Relaxed surfaces of Ti4Si2Te (Cmce)

Miller indices refer to the conventional cell with roughly a = 20.7 Å, b = 6.7 Å, c = 6.7 Å. A slab's termination, or an adsorbate's site, needn't be the most stable one. Unless it was free, the lattice is the bulk crystal's, which may come from another functional.

A (100) slab (8 Si, 4 Te and 16 Ti atoms), relaxed in r2SCAN:
28
Lattice="6.7235 0 0 0 6.7406 0 0 0 23.7529" pbc="T T F"
Te 0 0 7.262
Te 3.362 3.37 7.262
Ti 4.533 1.174 8.584
Ti 1.171 2.196 8.584
Ti 5.552 4.544 8.584
Ti 2.19 5.567 8.584
Ti 0 0 10.223
Si 2.516 0.847 10.185
Si 5.878 2.523 10.185
Ti 3.362 3.37 10.223
Si 0.846 4.218 10.185
Si 4.207 5.893 10.185
Ti 4.527 1.166 11.876
Ti 1.165 2.204 11.876
Ti 5.559 4.537 11.876
Ti 2.197 5.574 11.876
Ti 0 0 13.53
Ti 3.362 3.37 13.53
Si 2.516 0.847 13.568
Si 5.878 2.523 13.568
Si 0.846 4.218 13.568
Si 4.207 5.893 13.568
Ti 4.533 1.174 15.168
Ti 1.171 2.196 15.168
Ti 5.552 4.544 15.168
Ti 2.19 5.567 15.168
Te 0 0 16.491
Te 3.362 3.37 16.491

A (131) slab (40 Si, 20 Te and 80 Ti atoms), relaxed in r2SCAN:
140
Lattice="12.7565 0 0 0.3442 17.2693 0 0 0 24.6159" pbc="T T F"
Te 2.801 4.282 7.135
Te 9.5 13.19 7.415
Si 3.158 16.725 7.398
Ti 10.683 8.637 7.482
Ti 0.477 5.766 7.656
Si 8.414 9.45 7.85
Si 0.486 14.871 7.789
Ti 10.481 3.781 7.873
Si 5.407 13.676 7.906
Ti 0.363 2.874 8.042
Ti 8.316 6.879 8.001
Ti 7.213 11.775 7.977
Te 8.605 16.615 8.021
Ti 5.527 16.221 8.108
Ti 3.078 1.77 8.161
Ti 5.631 5.068 8.189
Si 5.829 7.526 8.206
Te 2.021 7.963 8.236
Ti 7.729 2.001 8.326
Si 10.793 6.336 8.323
Si 2.775 11.819 8.26
Ti 10.521 1.056 8.398
Ti 4.161 9.597 8.427
Ti 2.923 14.437 8.519
Ti 0.926 17.223 8.64
Si 8.035 4.465 8.722
Ti 0.378 12.584 8.769
Ti 10.996 15.286 8.785
Te 12.016 9.969 9.391
Ti 9.527 11.242 9.444
Ti 7.516 14.123 9.374
Te 5.356 1.316 9.534
Si 12.121 4.702 9.582
Ti 6.793 9.305 9.812
Si 9.426 2.803 9.938
Ti 4.816 12.078 9.903
Ti 1.855 4.349 10.03
Ti 12.567 7.208 10.036
Ti 9.682 8.241 9.97
Si 1.545 1.77 10.069
Ti 4.122 7.354 10.143
Ti 2.034 10.15 10.149
Si 5.045 14.703 10.06
Ti 3.421 16.834 10.081
Ti 6.976 6.311 10.363
Si 2.311 12.748 10.43
Si 11.89 17.039 10.418
Si 7.269 11.813 10.519
Ti 0.79 14.949 10.453
Ti 11.833 2.4 10.616
Te 4.629 4.644 10.641
Ti 9.795 5.302 10.576
Te 11.216 13.284 10.672
Ti 9.075 0.427 10.784
Ti 7.081 3.283 10.843
Si 4.458 9.78 10.935
Ti 6.004 16.564 11.534
Ti 3.617 2.118 11.586
Si 8.618 10.086 11.563
Te 1.907 6.604 11.803
Te 8.45 15.231 11.782
Ti 3.322 14.55 11.947
Si 10.903 7.129 12.041
Si 5.862 8.099 11.955
Ti 0.88 0.163 12.053
Ti 12.365 4.933 12.125
Ti 6.146 13.573 12.122
Si 1.187 2.829 12.18
Ti 11.086 9.713 12.185
Ti 0.598 12.627 12.328
Ti 8.977 12.552 12.287
Si 8.044 5.081 12.436
Ti 11.246 15.466 12.431
Ti 9.622 2.977 12.491
Ti 3.429 11.607 12.494
Si 11.084 0.781 12.575
Ti 8.351 7.747 12.563
Ti 6.253 10.629 12.669
Si 3.713 17.081 12.66
Te 7.324 1.307 12.813
Te 1.125 9.949 12.834
Ti 5.614 5.792 13.03
Ti 3.571 8.615 13.082
Si 0.957 15.094 13.053
Si 5.116 15.399 13.681
Ti 2.15 4.627 13.773
Ti 0.156 7.483 13.832
Te 11.115 11.896 13.944
Ti 12.192 2.609 14.04
Te 4.601 3.266 13.975
Ti 10.154 5.51 14
Si 2.306 13.366 14.097
Si 10.442 8.141 14.198
Ti 8.785 10.23 14.163
Si 7.264 12.432 14.186
Ti 2.255 1.599 14.253
Ti 5.108 0.556 14.472
Si 7.686 6.141 14.547
Ti 6.154 8.345 14.535
Ti 7.541 15.029 14.467
Ti 9.42 0.702 14.579
Ti 7.376 3.561 14.586
Si 4.53 10.477 14.556
Ti 12.65 16.938 14.645
Si 12.561 5.107 14.678
Ti 4.759 13.102 14.713
Ti 2.782 15.874 14.804
Si 9.866 3.208 15.034
Te 3.874 6.594 15.082
Ti 2.059 11.056 15.242
Ti 12.804 13.937 15.172
Te 10.316 15.211 15.225
Ti 11.335 9.893 15.83
Ti 9.196 12.596 15.847
Si 1.196 3.445 15.893
Ti 8.649 7.956 15.976
Ti 6.652 10.743 16.097
Ti 11.466 6.854 16.218
Ti 5.414 15.582 16.189
Si 11.195 1.574 16.292
Ti 1.502 5.909 16.29
Si 3.402 0.384 16.41
Ti 3.6 2.842 16.427
Si 6.8 13.36 16.356
Te 7.554 17.216 16.379
Ti 6.153 6.14 16.455
Ti 4.048 8.958 16.508
Ti 0.914 1.031 16.615
Ti 8.867 5.036 16.574
Te 0.969 8.565 16.595
Ti 2.361 13.404 16.639
Ti 11.506 4.13 16.743
Si 4.168 11.503 16.71
Si 9.089 10.308 16.826
Si 1.161 15.729 16.766
Ti 8.754 2.144 16.96
Ti 11.648 16.542 17.134
Si 6.417 8.454 17.217
Te 12.831 11.989 17.201
Te 6.43 3.628 17.481

A (113) slab (40 Si, 20 Te and 80 Ti atoms), relaxed in r2SCAN:
140
Lattice="10.8407 0 0 4.5538 20.3619 0 0 0 24.55" pbc="T T F"
Te 4.802 2.364 7.113
Te 12.161 12.411 7.287
Si 13.085 19.698 7.333
Ti 4.069 8.827 7.537
Si 0.765 0.315 7.699
Te 2.054 5.009 7.728
Ti 4.844 5.057 7.662
Ti 8.177 6.112 7.82
Si 4.914 11.103 7.83
Si 14.16 16.027 7.897
Ti 7.33 3.408 8.003
Ti 7.014 9.641 7.994
Ti 3.75 13.453 7.973
Ti 12.085 17.491 8.04
Ti 6.52 0.503 8.117
Si 7.997 12.017 8.196
Te 10.01 15.362 8.164
Si 6.355 16.999 8.234
Ti 11.231 7.084 8.314
Si 5.91 7.363 8.279
Ti 10.113 10.716 8.252
Ti 10.242 4.336 8.368
Ti 7.405 14.597 8.412
Ti 4.185 18.482 8.468
Ti 9.472 1.398 8.59
Ti 1.715 2.367 8.729
Si 9.115 8.422 8.704
Ti 7.174 19.361 8.707
Ti 2.81 11.283 9.402
Ti 12.508 14.615 9.401
Te 9.989 18.744 9.426
Si 6.461 5.321 9.515
Te 2.357 8.508 9.578
Ti 5.985 12.321 9.799
Si 9.549 6.291 9.923
Ti 4.936 15.558 9.905
Si 7.447 1.755 10.011
Ti 5.255 3.14 9.965
Ti 4.199 6.415 10.002
Ti 5.108 9.395 9.968
Si 13.54 16.969 10.03
Ti 12.795 19.552 10.021
Ti 9.146 13.298 10.117
Ti 8.125 16.66 10.134
Ti 0.509 0.164 10.382
Si 10.665 2.747 10.366
Ti 8.265 10.382 10.36
Si 5.882 17.974 10.386
Te 3.275 1.048 10.517
Ti 7.359 7.53 10.55
Si 3.679 13.439 10.514
Ti 8.421 4.12 10.579
Te 11.014 11.206 10.704
Ti 11.595 5.102 10.806
Ti 10.599 8.417 10.864
Si 7.012 14.478 10.91
Ti 5.891 0.337 11.509
Ti 11.472 17.368 11.498
Si 4.256 11.346 11.56
Te 3.371 4.406 11.693
Te 11.065 14.599 11.795
Si 7.524 12.35 11.948
Ti 14.691 18.286 11.903
Ti 9.102 1.317 12
Si 5.241 7.739 12.009
Si 6.806 2.701 12.115
Ti 6.104 5.245 12.073
Ti 13.782 15.417 12.092
Ti 3.076 9.171 12.22
Ti 7.032 19.327 12.218
Ti 1.478 2.31 12.33
Ti 12.916 12.516 12.331
Si 8.589 8.78 12.435
Si 10.154 3.743 12.541
Ti 9.29 6.237 12.477
Ti 6.293 10.164 12.55
Ti 6.166 16.426 12.458
Ti 5.257 13.557 12.647
Si 12.424 19.493 12.602
Te 8.883 17.244 12.755
Te 12.023 7.075 12.857
Si 0.298 0.135 12.99
Ti 9.503 11.144 13.041
Ti 8.476 14.476 13.052
Si 12.936 17.365 13.64
Ti 4.796 3.064 13.686
Ti 3.8 6.379 13.744
Te 4.381 0.276 13.846
Ti 8.035 3.952 14
Ti 6.974 7.361 13.971
Te 12.119 10.433 14.033
Si 5.429 18.405 14.036
Ti 7.129 1.1 14.19
Si 4.73 8.735 14.184
Ti 4.045 11.317 14.167
Si 3.225 13.869 14.164
Ti 11.824 15.184 14.416
Ti 10.802 18.545 14.433
Ti 11.196 5.066 14.548
Si 7.947 9.726 14.539
Ti 7.154 12.292 14.529
Si 6.408 14.874 14.52
Ti 10.286 2.086 14.582
Si 5.846 5.191 14.627
Ti 10.14 8.341 14.585
Ti 4.172 16.285 14.645
Ti 13.964 19.522 14.751
Te 2.197 2.973 14.972
Si 8.934 6.16 15.034
Ti 1.743 0.199 15.147
Te 9.959 13.099 15.124
Ti 7.44 17.228 15.149
Si 6.279 3.06 15.846
Ti 2.839 9.114 15.821
Ti 12.774 12.482 15.843
Ti 5.923 10.083 15.96
Ti 4.923 13.361 16.082
Ti 12.543 17.247 16.138
Ti 4.163 4.397 16.236
Ti 5.153 7.146 16.182
Ti 5.281 0.765 16.298
Si 9.484 4.119 16.271
Si 13.594 14.844 16.316
Ti 8.875 10.978 16.433
Te 9.939 16.482 16.386
Si 11.952 19.827 16.354
Ti 8.064 8.073 16.547
Ti 7.863 14.352 16.51
Ti 8.38 1.84 16.556
Ti 5.358 18.391 16.577
Si 10.48 0.378 16.72
Ti 7.218 5.369 16.73
Si 5.789 15.816 16.653
Te 2.5 6.472 16.822
Ti 10.551 6.425 16.888
Si 3.789 11.166 16.851
Ti 11.326 2.654 17.013
Si 6.864 12.145 17.217
Te 7.787 19.433 17.263
Te 10.592 9.117 17.437

A (112) slab (32 Si, 16 Te and 64 Ti atoms), relaxed in r2SCAN:
112
Lattice="10.8407 0 0 -4.1913 14.4701 0 0 0 26.3926" pbc="T T F"
Si 4.31 12.682 7.391
Te 1.318 7.992 7.489
Si 5.393 9.019 7.497
Te 4.736 1.215 7.639
Ti -1.353 7.504 7.732
Ti 3.342 10.391 7.777
Si -2.388 9.843 7.866
Si -3.387 13.62 7.89
Ti 6.296 11.345 8.318
Ti 2.297 13.719 8.347
Ti 4.84 3.801 8.529
Ti 7.294 2.152 8.636
Ti -1.554 12.125 8.67
Te 2.055 3.805 8.823
Ti 8.074 4.905 8.83
Ti 3.822 7.496 8.822
Ti 9.479 0.076 8.886
Ti -0.625 3.027 9.063
Ti 1.767 1.019 9.222
Ti 0.384 5.961 9.322
Te 1.246 11.388 9.291
Ti 6.985 8.249 9.373
Si 5.794 5.986 9.525
Ti -0.597 9.199 9.688
Si 4.803 9.676 9.692
Ti 4.041 12.171 10.028
Si -1.799 6.977 10.134
Si -2.839 10.523 10.147
Si 7.458 0.224 10.372
Si 6.414 3.805 10.432
Ti -3.669 13.059 10.51
Ti 5.252 1.557 10.558
Si -0.183 1.158 10.83
Te -0.898 13.874 10.79
Si -1.253 4.75 10.878
Te 2.329 6.973 11.044
Ti 4.13 4.808 11.095
Ti 2.756 9.769 11.193
Ti 8.423 2.504 11.253
Ti 5.059 7.752 11.459
Ti 0.796 3.42 11.586
Ti 5.975 10.632 11.692
Ti 1.718 13.057 11.674
Ti 7.326 5.82 11.773
Ti 8.247 8.671 11.982
Ti -0.275 6.725 12.218
Ti -1.718 11.596 12.192
Ti 4.936 13.977 12.266
Te 0.127 9.493 12.351
Te 3.378 2.577 12.463
Si 6.838 0.85 12.591
Si 3.716 11.727 12.566
Ti 1.47 0.438 12.697
Ti 6.088 3.344 12.958
Si 10.169 1.831 13.122
Si 6.957 12.652 13.089
Si 5.226 5.815 13.27
Si 4.246 9.465 13.303
Ti 9.307 4.302 13.434
Ti 3.084 7.209 13.696
Si 8.557 6.797 13.801
Si 7.487 10.39 13.827
Te 1.176 5.07 13.929
Te 0.235 12.624 14.041
Ti 6.268 8.139 14.126
Ti 4.829 0.922 14.174
Ti 2.08 10.521 14.201
Ti 2.956 13.446 14.411
Ti 8.069 1.827 14.619
Ti -1.356 9.06 14.718
Ti 5.229 11.485 14.701
Ti 3.758 4.227 14.806
Ti 6.145 14.365 14.933
Ti 6.971 5.143 15.14
Ti -2.394 12.348 15.2
Te 2.225 0.674 15.349
Ti 0.424 2.839 15.297
Si 5.807 2.897 15.515
Si 4.737 6.489 15.563
Te 1.261 8.243 15.602
Ti -0.698 6.09 15.834
Ti 4.032 9.058 15.883
Si 8.981 3.842 15.961
Si 7.936 7.423 16.02
Si 3.202 11.594 16.246
Si 6.353 0.67 16.259
Ti 7.162 9.946 16.364
Si 6.4 12.441 16.701
Ti 0.959 12.918 16.705
Si 9.601 1.661 16.868
Ti 4.218 13.868 17.019
Ti 4.169 1.686 17.071
Te -0.883 10.728 17.102
Ti 2.787 6.628 17.17
Ti 5.178 4.619 17.329
Ti 5.916 7.571 17.506
Ti 0.732 0.151 17.571
Ti 7.321 2.742 17.563
Te 2.499 3.842 17.569
Ti 1.917 9.992 17.722
Ti 8.101 5.495 17.757
Ti -0.286 3.846 17.864
Ti -1.934 8.398 18.046
Ti 4.908 10.772 18.075
Si 3.749 8.497 18.502
Si 2.751 12.274 18.526
Ti -2.979 11.726 18.615
Ti 5.907 0.142 18.66
Te -0.182 6.432 18.753
Si 5.81 13.098 18.896
Te -0.955 14.125 18.904
Si 6.893 9.435 19.001

A (021) slab (32 Si, 16 Te and 64 Ti atoms), relaxed in r2SCAN with the first 44 atoms held:
112
Lattice="12.7565 0 0 -3.888 12.1495 0 0 0 26.3988" pbc="T T F"
Ti 5.367 1.69 11.388
Ti 2.637 3.613 11.36
Ti -0.026 5.627 11.388
Ti 6.522 8.936 11.827
Ti 0.583 0.799 11.912
Te 8.219 1.461 11.869
Ti 10.65 2.776 11.85
Ti 9.213 6.958 11.889
Te -1.113 8.273 11.869
Ti 9.319 9.969 11.869
Ti 3.819 10.895 11.889
Ti -0.602 10.989 11.85
Ti 6.655 11.915 11.869
Ti 7.132 4.108 12.351
Ti 4.468 6.122 12.379
Ti 1.739 8.045 12.351
Si 4.691 3.568 13.023
Si 1.969 5.555 13.023
Si 6.898 6.592 12.989
Si 4.176 8.579 12.989
Ti 3.113 1.467 13.376
Ti 0.449 3.412 13.376
Te 10.881 5.108 13.376
Te 1.549 11.921 13.376
Si 11.628 1.311 13.729
Si -2.295 11.474 13.729
Si 8.254 8.45 13.763
Si 5.533 10.437 13.763
Ti 9.186 0.772 14.401
Ti -2.065 8.984 14.401
Ti 7.962 10.908 14.373
Ti 2.979 4.081 14.84
Ti 5.669 2.103 14.902
Te 8.099 3.418 14.882
Ti 5.776 5.115 14.882
Ti 0.275 6.04 14.902
Ti 8.611 6.134 14.863
Ti 3.111 7.06 14.882
Ti 5.908 8.094 14.925
Te 0.787 8.756 14.882
Ti 3.218 10.071 14.863
Ti 0.925 1.267 15.392
Ti 10.951 3.19 15.364
Ti -0.3 11.403 15.364
Te 9.273 2.806 7.145
Te -0.154 9.687 7.145
Ti 11.354 1 7.54
Ti -2.509 11.119 7.54
Si 8.645 9.055 7.741
Si 5.989 10.994 7.741
Si 6.451 5.926 7.795
Si 3.678 7.95 7.795
Ti 8.808 6.569 8.384
Ti 6.146 8.419 8.428
Ti 3.572 10.391 8.384
Te 6.221 1.024 8.469
Te -0.921 6.238 8.469
Ti 6.888 3.726 8.846
Ti 1.449 7.695 8.846
Ti 1.164 1.595 8.892
Ti 3.929 2.652 8.947
Ti 1.329 4.55 8.947
Ti 11.184 3.585 9.017
Ti 4.171 5.714 8.957
Ti 0.005 11.744 9.017
Ti 9.176 0.819 9.272
Ti -2.017 8.989 9.272
Ti 8.026 10.995 9.405
Si 11.586 1.281 10.017
Si 8.27 8.442 10.025
Si 5.52 10.449 10.025
Si -2.311 11.425 10.017
Te 8.989 4.643 10.37
Ti 6.656 6.351 10.412
Ti 4.02 8.275 10.412
Te 1.682 9.976 10.37
Si 5.15 4.158 10.681
Si 2.39 6.173 10.681
Si 2.925 1.153 10.773
Si 0.207 3.138 10.773
Si 3.35 1.738 15.932
Si 0.634 3.72 15.932
Si 11.212 0.705 16.021
Si -2.745 10.893 16.021
Ti 8.44 8.762 16.336
Ti 5.773 10.709 16.336
Te 7.346 0.347 16.526
Te -1.909 7.103 16.526
Si 6.924 6.646 16.693
Si 4.22 8.62 16.693
Si 4.713 3.557 16.832
Si 1.951 5.572 16.832
Ti 4.446 6.091 17.287
Ti 7.159 4.207 17.363
Ti 1.824 8.101 17.363
Ti 4.991 1.172 17.7
Ti -0.405 5.111 17.7
Ti 2.248 0.302 17.761
Ti 9.603 1.098 17.829
Ti -0.398 2.233 17.761
Ti 2.257 3.092 17.784
Ti -1.881 9.481 17.829
Ti 8.248 11.299 17.785
Ti 8.835 6.613 18.339
Ti 6.282 8.606 18.341
Ti 3.605 10.43 18.339
Te 9.964 3.782 18.406
Te 0.565 10.642 18.406
Si 6.466 6.05 18.925
Si 3.791 8.002 18.925
Si 8.741 9.061 18.986
Si 5.966 11.087 18.986

A (011) slab (40 Si, 20 Te and 80 Ti atoms), relaxed in r2SCAN:
140
Lattice="9.5206 0 0 0 20.607 0 0 0 26.6483" pbc="T T F"
Si 7.178 1.592 7.474
Si 7.178 19.015 7.474
Te 7.276 5.796 7.973
Ti 4.779 10.304 8.034
Te 7.276 14.811 7.973
Te 2.091 5.947 8.076
Te 2.091 14.66 8.076
Si 1.2 1.737 8.594
Si 3.575 1.762 8.575
Ti 5.629 3.236 8.584
Ti 8.714 3.251 8.623
Ti 5.629 17.371 8.584
Ti 8.714 17.356 8.623
Si 3.575 18.845 8.575
Si 1.2 18.87 8.594
Ti 5.457 0 8.66
Ti 8.833 0 8.672
Ti 4.677 6.292 8.682
Ti 7.106 8.612 8.691
Ti 2.364 8.725 8.685
Ti 2.364 11.882 8.685
Ti 7.106 11.995 8.691
Ti 4.677 14.315 8.682
Ti 9.455 10.304 9.366
Ti 9.451 6.968 9.469
Ti 9.451 13.639 9.469
Si 4.74 8.55 9.712
Si 4.74 12.057 9.712
Si 7.143 1.647 9.835
Si 7.143 18.96 9.835
Ti 2.388 3.46 10.046
Ti 2.388 17.147 10.046
Ti 2.392 0 10.172
Te 4.77 4.579 10.846
Te 4.77 16.028 10.846
Te 9.469 4.562 10.921
Ti 6.372 6.911 10.869
Ti 3.077 6.957 10.854
Ti 3.077 13.65 10.854
Ti 6.372 13.696 10.869
Te 9.469 16.045 10.921
Ti 4.743 1.668 10.967
Ti 9.511 1.659 10.98
Si 1.164 8.643 10.961
Si 8.271 8.631 10.975
Ti 3.128 10.304 10.963
Ti 6.343 10.304 10.96
Si 1.164 11.964 10.961
Si 8.271 11.977 10.975
Ti 4.743 18.939 10.967
Ti 9.511 18.948 10.98
Ti 7.116 0 11.728
Ti 7.107 3.323 11.751
Ti 7.107 17.284 11.751
Si 2.362 1.747 12.087
Si 4.733 8.566 12.148
Si 4.733 12.041 12.148
Si 2.362 18.86 12.087
Ti 9.507 6.944 12.517
Ti 9.507 13.663 12.517
Ti 9.483 10.304 12.614
Ti 0.747 0 13.314
Ti 3.953 0 13.334
Si 5.882 1.695 13.321
Si 8.339 1.695 13.327
Ti 0.757 3.391 13.328
Ti 3.943 3.391 13.32
Te 2.35 5.765 13.324
Te 7.11 5.76 13.324
Ti 2.35 8.632 13.324
Ti 7.11 8.634 13.324
Ti 2.35 11.975 13.324
Ti 7.11 11.973 13.324
Te 2.35 14.842 13.324
Te 7.11 14.847 13.324
Ti 0.757 17.216 13.328
Ti 3.943 17.216 13.32
Si 5.882 18.912 13.321
Si 8.339 18.912 13.327
Ti 4.737 10.304 14.035
Ti 4.714 6.944 14.131
Ti 4.714 13.663 14.131
Si 9.488 8.566 14.501
Si 9.488 12.041 14.501
Si 2.338 1.747 14.561
Si 2.338 18.86 14.561
Ti 7.105 0 14.92
Ti 7.113 3.323 14.897
Ti 7.113 17.284 14.897
Ti 4.709 1.659 15.668
Ti 9.477 1.668 15.681
Te 4.752 4.562 15.727
Si 3.536 8.643 15.687
Si 5.95 8.631 15.673
Ti 1.572 10.304 15.685
Ti 7.877 10.304 15.688
Si 3.536 11.964 15.687
Si 5.95 11.977 15.673
Te 4.752 16.045 15.727
Ti 4.709 18.948 15.668
Ti 9.477 18.939 15.681
Te 9.451 4.579 15.803
Ti 7.849 6.911 15.779
Ti 1.623 6.957 15.794
Ti 1.623 13.65 15.794
Ti 7.849 13.696 15.779
Te 9.451 16.028 15.803
Ti 2.308 0 16.477
Ti 2.312 3.46 16.602
Ti 2.312 17.147 16.602
Si 7.077 1.647 16.814
Si 7.077 18.96 16.814
Si 9.48 8.55 16.936
Si 9.48 12.057 16.936
Ti 4.769 6.968 17.179
Ti 4.769 13.639 17.179
Ti 4.766 10.304 17.282
Ti 5.387 0 17.976
Ti 8.763 0 17.988
Ti 5.507 3.251 18.025
Ti 0.023 6.292 17.967
Ti 7.115 8.612 17.957
Ti 2.336 8.725 17.963
Ti 2.336 11.882 17.963
Ti 7.115 11.995 17.957
Ti 0.023 14.315 17.967
Ti 5.507 17.356 18.025
Si 3.5 1.737 18.054
Si 1.125 1.762 18.073
Ti 8.591 3.236 18.064
Ti 8.591 17.371 18.064
Si 1.125 18.845 18.073
Si 3.5 18.87 18.054
Te 2.608 5.947 18.572
Ti 9.441 10.304 18.614
Te 2.608 14.66 18.572
Te 6.944 5.796 18.675
Te 6.944 14.811 18.675
Si 7.043 1.592 19.174
Si 7.043 19.015 19.174

A (131) slab (40 Si, 20 Te and 80 Ti atoms), relaxed in r2SCAN:
140
Lattice="12.7565 0 0 0.3442 17.2693 0 0 0 25.9814" pbc="T T F"
Te 8.487 14.824 7.652
Ti 9.18 0.094 7.896
Te 2.05 6.474 8.105
Si 8.501 10.055 8.072
Ti 6.278 16.381 8.4
Si 0.939 2.662 8.536
Si 5.8 8.174 8.477
Ti 0.977 0.145 8.622
Si 10.73 6.982 8.581
Ti 3.392 14.446 8.569
Ti 12.527 5.013 8.661
Te 1.189 9.934 8.677
Ti 6.036 13.497 8.703
Si 11.293 0.986 8.799
Te 7.185 1.51 8.815
Ti 10.869 9.542 8.785
Ti 8.771 12.371 8.828
Ti 11.259 15.718 8.888
Si 8.066 5.147 8.971
Ti 0.673 12.585 9.009
Si 3.808 17.041 9.022
Ti 9.581 2.937 9.096
Ti 3.442 11.666 9.073
Ti 8.245 7.766 9.185
Ti 6.259 10.541 9.304
Si 0.94 15.065 9.433
Ti 5.672 5.883 9.485
Ti 3.561 8.618 9.466
Ti 12.834 7.426 10.029
Te 4.487 3.266 10.118
Ti 2.047 4.548 10.131
Te 11.046 11.928 10.196
Si 5.056 15.336 10.266
Ti 2.242 1.574 10.62
Ti 12.118 2.65 10.563
Ti 10.122 5.399 10.589
Si 2.349 13.421 10.621
Ti 9.44 0.666 10.691
Si 10.377 8.032 10.731
Si 7.219 12.382 10.72
Ti 7.566 14.966 10.674
Ti 5.166 0.589 10.756
Ti 8.752 10.175 10.757
Ti 7.312 3.529 10.859
Ti 12.673 16.954 11.036
Si 7.629 6.101 11.119
Ti 6.114 8.289 11.132
Si 4.469 10.383 11.085
Si 12.577 5.141 11.213
Ti 4.753 13.02 11.288
Ti 2.727 15.919 11.265
Te 3.776 6.628 11.364
Te 10.333 15.265 11.361
Ti 2.004 11.044 11.46
Ti 12.759 13.883 11.544
Si 9.75 3.101 11.621
Ti 11.338 9.903 12.19
Ti 9.285 12.731 12.235
Si 1.183 3.414 12.263
Te 1.014 8.572 12.414
Te 7.593 17.231 12.465
Si 11.156 1.422 12.638
Ti 8.66 7.903 12.617
Si 3.459 0.477 12.73
Ti 6.567 10.781 12.701
Ti 11.476 6.913 12.802
Si 6.856 13.444 12.848
Ti 5.287 15.554 12.813
Ti 3.662 3.053 12.868
Ti 1.539 5.894 12.962
Ti 5.929 5.971 13.02
Ti 3.805 8.812 13.114
Si 0.956 15.691 13.134
Ti 8.749 4.952 13.179
Ti 2.525 13.58 13.169
Ti 0.901 1.085 13.28
Si 9.069 10.443 13.343
Si 4.009 11.388 13.252
Ti 11.564 3.962 13.364
Te 12.976 11.904 13.517
Te 6.454 3.293 13.568
Si 6.285 8.451 13.718
Ti 11.284 16.404 13.746
Ti 8.886 1.962 13.792
Si 10.474 8.764 14.36
Ti 7.809 15.252 14.438
Ti 5.464 0.821 14.521
Te 3.692 5.238 14.618
Te 10.236 13.87 14.62
Ti 5.085 13.216 14.716
Ti 3.059 16.115 14.694
Ti 1.354 3.576 14.849
Si 7.648 6.724 14.769
Si 2.999 1.482 14.897
Si 12.596 5.764 14.862
Ti 7.896 12.18 14.946
Ti 12.912 8.336 15.122
Ti 11.472 1.69 15.225
Ti 2.302 11.276 15.226
Si 9.847 3.833 15.251
Ti 10.784 11.199 15.291
Ti 13.002 14.168 15.307
Si 0.593 16.753 15.262
Ti 10.102 6.466 15.393
Ti 8.107 9.215 15.419
Ti 5.226 10.291 15.361
Si 5.463 15.713 15.36
Si 2.756 13.799 15.715
Te 9.523 17.206 15.786
Ti 5.421 7.317 15.85
Te 2.981 8.599 15.863
Ti 7.39 4.439 15.952
Ti 3.907 3.248 16.515
Ti 1.795 5.982 16.497
Si 6.872 14.07 16.548
Ti 1.209 1.324 16.677
Ti 11.98 4.099 16.796
Ti 4.026 0.199 16.908
Ti 10.643 8.928 16.886
Si 12.158 6.719 17.01
Si 4.004 12.093 16.959
Ti 7.139 16.549 16.972
Ti 9.309 13.417 17.094
Ti 9.356 2.323 17.197
Te 0.283 10.355 17.166
Si 8.931 10.879 17.182
Ti 11.797 16.764 17.153
Te 6.279 1.931 17.304
Ti 7.697 6.852 17.321
Ti 1.776 15.637 17.279
Si 9.495 4.883 17.401
Si 6.529 9.203 17.445
Ti 6.491 11.721 17.359
Ti 4.42 14.689 17.412
Si 1.668 3.691 17.505
Ti 1.534 12.753 17.582
Si 11.724 1.811 17.909
Te 5.418 5.391 17.876
Ti 11.044 11.771 18.086
Te 12.081 14.311 18.329
